Relaxed surfaces of Zn2SSe (R3m)

Miller indices refer to the conventional cell with roughly a = 3.9 Å, c = 19.1 Å. A slab's termination, or an adsorbate's site, needn't be the most stable one. Unless it was free, the lattice is the bulk crystal's, which may come from another functional.

A (11-20) slab (7 S, 7 Se and 14 Zn atoms), relaxed in r2SCAN:
28
Lattice="6.7694 0 0 2.2565 6.3877 0 0 0 25.665" pbc="T T F"
Se 4.56 5.507 6.696
S 6.762 2.333 6.977
Zn 0.275 0.133 7.364
Zn 4.762 3.27 7.501
Zn 5.563 6.32 8.763
Zn 1.075 3.001 8.91
Se 7.837 5.455 8.907
S 3.322 2.27 8.982
Se 4.477 5.467 10.826
S 6.72 2.283 10.892
Zn 4.466 3.004 10.925
Zn 8.971 6.336 10.883
S 3.321 2.271 12.833
Zn 1.07 2.999 12.833
Se 7.844 5.453 12.833
Zn 5.574 6.32 12.833
Zn 4.466 3.004 14.74
S 6.72 2.283 14.773
Se 4.477 5.467 14.839
Zn 8.971 6.336 14.782
S 3.322 2.27 16.683
Zn 1.075 3.001 16.755
Se 7.837 5.455 16.758
Zn 5.563 6.32 16.902
Zn 4.762 3.27 18.164
Zn 0.275 0.133 18.301
S 6.762 2.333 18.688
Se 4.56 5.507 18.969

A (01-18) slab (7 S, 7 Se and 14 Zn atoms), relaxed in r2SCAN with the first 12 atoms held:
28
Lattice="3.9083 0 0 0 11.0576 0 0 0 25.7871" pbc="T T F"
Se 1.954 4.101 10.929
S 1.954 9.64 10.943
Zn 0 10.978 10.881
Zn 0 5.531 10.996
Zn 1.954 8.215 12.836
Se 0 1.338 12.884
S 0 6.877 12.898
Zn 1.954 2.768 12.951
Zn 0 5.452 14.791
Se 1.954 9.633 14.839
Zn 0 0.005 14.907
S 1.954 4.114 14.854
Se 1.954 9.612 6.808
S 1.954 3.968 6.989
Zn 0 5.011 7.505
Zn 0 10.754 7.468
Zn 1.954 2.67 8.902
Zn 1.954 8.383 8.919
S 0 1.351 9.024
Se 0 6.914 8.971
S 0 1.422 16.745
Zn 1.954 2.75 16.816
Se 0 6.859 16.827
Zn 1.954 8.324 16.941
Zn 0 10.734 18.229
Zn 0 5.047 18.371
S 1.954 9.718 18.784
Se 1.954 3.872 18.984
